Relaxed structures: AlSb/GaSb on In0.875Ga0.125As(110)

Each layer is strained to the substrate's lattice, and an alloy is one quasirandom cell.

Bulk AlSb, strained in its (110) plane (AlSb), relaxed in r2SCAN+rVV10:
{"group": "Imm2", "cell": {"a": 4.265, "b": 4.423, "c": 6.032}, "sites": [["Al", "2a", 0, 0, 0.0031], ["Sb", "2b", 0, 0.5, 0.2469]]}

Bulk GaSb, strained in its (110) plane (GaSb), relaxed in r2SCAN+rVV10:
{"group": "Imm2", "cell": {"a": 4.265, "b": 4.352, "c": 6.032}, "sites": [["Ga", "2a", 0, 0, 0.0016], ["Sb", "2b", 0, 0.5, 0.2484]]}

A superlattice of the two layers (8 Al, 8 Ga and 16 Sb atoms), relaxed in r2SCAN:
32
Lattice="4.2653 0 0 0 6.032 0 0 0 35.0987" pbc="T T T"
Al 0 0.012 1.109
Sb 2.133 4.5 1.108
Sb 0 1.481 3.321
Al 2.133 3.026 3.318
Al 0 0.009 5.53
Sb 2.133 4.497 5.529
Sb 0 1.482 7.739
Al 2.133 3.025 7.739
Al 0 0.009 9.949
Sb 2.133 4.498 9.948
Sb 0 1.481 12.16
Al 2.133 3.025 12.158
Al 0 0.009 14.371
Sb 2.133 4.496 14.368
Sb 0 1.482 16.582
Al 2.133 3.026 16.581
Ga 0 0.014 18.779
Sb 2.133 4.52 18.777
Sb 0 1.507 20.952
Ga 2.133 3.034 20.956
Ga 0 0.018 23.13
Sb 2.133 4.522 23.132
Sb 0 1.507 25.308
Ga 2.133 3.034 25.309
Ga 0 0.019 27.486
Sb 2.133 4.523 27.486
Sb 0 1.508 29.662
Ga 2.133 3.035 29.663
Ga 0 0.019 31.837
Sb 2.133 4.526 31.84
Sb 0 1.506 34.014
Ga 2.133 3.032 34.011
